Relaxed crystal structures

Te15SeO48 (R-3), relaxed in r2SCANh:
{"group": "R-3", "cell": {"a": 9.811, "c": 25.926}, "sites": [["Se", "3a", 0, 0, 0], ["Te", "3b", 0, 0, 0.5], ["Te", "9e", 0.5, 0, 0], ["Te", "9d", 0.5, 0, 0.5], ["Te", "6c", 0, 0, 0.25], ["Te", "18f", 0.5025, 0.0042, 0.2509], ["O", "18f", 0.1811, -0.0002, 0.1254], ["O", "18f", 0.6857, 0.0027, 0.1235], ["O", "18f", 0.1837, 0.4974, 0.1249], ["O", "18f", 0.6815, 0.5, 0.125], ["O", "18f", 0.1836, -0.0017, 0.6254], ["O", "18f", 0.6819, 0.001, 0.6249], ["O", "18f", 0.1443, 0.1578, 0.0396], ["O", "18f", 0.6819, 0.4995, 0.6252]]}

PoTe15O48 (R-3), relaxed in r2SCANh:
{"group": "R-3", "cell": {"a": 9.878, "c": 26.142}, "sites": [["Po", "3a", 0, 0, 0], ["Te", "3b", 0, 0, 0.5], ["Te", "9e", 0.5, 0, 0], ["Te", "9d", 0.5, 0, 0.5], ["Te", "6c", 0, 0, 0.25], ["Te", "18f", 0.4982, -0.0032, 0.2493], ["O", "18f", 0.1851, -0.0001, 0.1249], ["O", "18f", 0.6814, -0.0022, 0.1263], ["O", "18f", 0.1833, 0.502, 0.1251], ["O", "18f", 0.6851, 0.5002, 0.1249], ["O", "18f", 0.1832, 0.0017, 0.6247], ["O", "18f", 0.684, -0.0015, 0.6253], ["O", "18f", 0.1601, 0.1732, 0.0438], ["O", "18f", 0.6851, 0.5005, 0.6247]]}

MoTe15O48 (R-3), relaxed in r2SCANh:
{"group": "R-3", "cell": {"a": 9.874, "c": 26.04}, "sites": [["Mo", "3a", 0, 0, 0], ["Te", "3b", 0, 0, 0.5], ["Te", "9e", 0.5, 0, 0], ["Te", "9d", 0.5, 0, 0.5], ["Te", "6c", 0, 0, 0.25], ["Te", "18f", 0.4993, -0.0012, 0.2498], ["O", "18f", 0.1847, 0.0007, 0.1246], ["O", "18f", 0.6835, -0.0005, 0.1253], ["O", "18f", 0.1837, 0.5007, 0.1251], ["O", "18f", 0.6842, 0.4998, 0.1251], ["O", "18f", 0.1838, 0.0002, 0.625], ["O", "18f", 0.6847, 0.0003, 0.6251], ["O", "18f", 0.1419, 0.1678, 0.0415], ["O", "18f", 0.684, 0.5001, 0.6249]]}

UTe15O48 (R-3), relaxed in r2SCANh:
{"group": "R-3", "cell": {"a": 9.917, "c": 26.241}, "sites": [["U", "3a", 0, 0, 0], ["Te", "3b", 0, 0, 0.5], ["Te", "9e", 0.5, 0, 0], ["Te", "9d", 0.5, 0, 0.5], ["Te", "6c", 0, 0, 0.25], ["Te", "18f", 0.4963, -0.0064, 0.2486], ["O", "18f", 0.1875, 0.0002, 0.1246], ["O", "18f", 0.6802, -0.0042, 0.1275], ["O", "18f", 0.1834, 0.5042, 0.1251], ["O", "18f", 0.687, 0.5002, 0.1249], ["O", "18f", 0.1834, 0.0025, 0.6245], ["O", "18f", 0.6856, -0.002, 0.6254], ["O", "18f", 0.1561, 0.1765, 0.0449], ["O", "18f", 0.6864, 0.5009, 0.6246]]}

PtTe15O48 (R-3), relaxed in r2SCANh:
{"group": "R-3", "cell": {"a": 9.831, "c": 26.055}, "sites": [["Pt", "3a", 0, 0, 0], ["Te", "3b", 0, 0, 0.5], ["Te", "9e", 0.5, 0, 0], ["Te", "9d", 0.5, 0, 0.5], ["Te", "6c", 0, 0, 0.2499], ["Te", "18f", 0.4999, 0.0008, 0.2501], ["O", "18f", 0.1823, 0.0005, 0.1248], ["O", "18f", 0.6821, -0.0003, 0.1254], ["O", "18f", 0.1832, 0.4995, 0.1249], ["O", "18f", 0.683, 0.5002, 0.1249], ["O", "18f", 0.1832, 0.0005, 0.6249], ["O", "18f", 0.6819, -0.0015, 0.6255], ["O", "18f", 0.1559, 0.1658, 0.0422], ["O", "18f", 0.6836, 0.5001, 0.6249]]}

OsTe15O48 (R-3), relaxed in r2SCAN:
{"group": "R-3", "cell": {"a": 9.883, "c": 26.166}, "sites": [["Os", "3a", 0, 0, 0], ["Te", "3b", 0, 0, 0.5], ["Te", "6c", 0, 0, 0.25], ["Te", "9d", 0.5, 0, 0.5], ["Te", "9e", 0.5, 0, 0], ["Te", "18f", 0.0002, 0.4997, 0.75], ["O", "18f", 0.0002, 0.1823, 0.375], ["O", "18f", 0.0003, 0.3186, 0.1253], ["O", "18f", 0.0006, 0.1818, 0.8753], ["O", "18f", 0.0012, 0.3187, 0.6256], ["O", "18f", 0.0154, 0.1638, 0.0421], ["O", "18f", 0.0153, 0.8485, 0.7916], ["O", "18f", 0.0155, 0.1668, 0.5417], ["O", "18f", 0.0156, 0.8489, 0.2916]]}

Te16SeO47 (C2), relaxed in r2SCANh:
{"group": "C2", "cell": {"a": 17.32, "b": 9.899, "c": 10.457, "beta": 123.34}, "sites": [["Te", "4c", 0.1221, 0, 0.6218], ["Te", "4c", 0.1252, 0.2488, 0.3744], ["Te", "4c", 0.1249, 0.2487, 0.8747], ["Te", "4c", 0.1248, 0.4972, 0.6242], ["Te", "4c", 0.1263, 0.748, 0.3777], ["Te", "4c", 0.1258, 0.9982, 0.1249], ["Te", "4c", 0.1276, 0.7474, 0.8726], ["Te", "4c", 0.1364, 0.4967, 0.1338], ["Se", "2a", 0, 0.6326, 0], ["O", "2a", 0, 0.0584, 0], ["O", "2b", 0, 0.0672, 0.5], ["O", "2b", 0, 0.5592, 0.5], ["O", "4c", 0.0001, 0.1862, 0.7511], ["O", "4c", 0.0012, 0.6877, 0.7372], ["O", "4c", 0.0916, 0.8435, 0.4981], ["O", "4c", 0.0919, 0.9007, 0.245], ["O", "4c", 0.0933, 0.4063, 0.7501], ["O", "4c", 0.0934, 0.9075, 0.7499], ["O", "4c", 0.0937, 0.34, 0.5005], ["O", "4c", 0.0943, 0.343, 0.9999], ["O", "4c", 0.0959, 0.4045, 0.2502], ["O", "4c", 0.0972, 0.8417, 0.9996], ["O", "4c", 0.1545, 0.0898, 0.4962], ["O", "4c", 0.1559, 0.1567, 0.7477], ["O", "4c", 0.1567, 0.0915, 0.9995], ["O", "4c", 0.1565, 0.154, 0.2496], ["O", "4c", 0.1565, 0.59, 0.4999], ["O", "4c", 0.1578, 0.657, 0.7454], ["O", "4c", 0.1687, 0.5924, 0.0038], ["O", "4c", 0.1698, 0.656, 0.2682], ["O", "4c", 0.2443, 0.9289, 0.7454], ["O", "4c", 0.2486, 0.3151, 0.0025], ["O", "4c", 0.2498, 0.314, 0.4937], ["O", "4c", 0.2497, 0.4343, 0.7493]]}
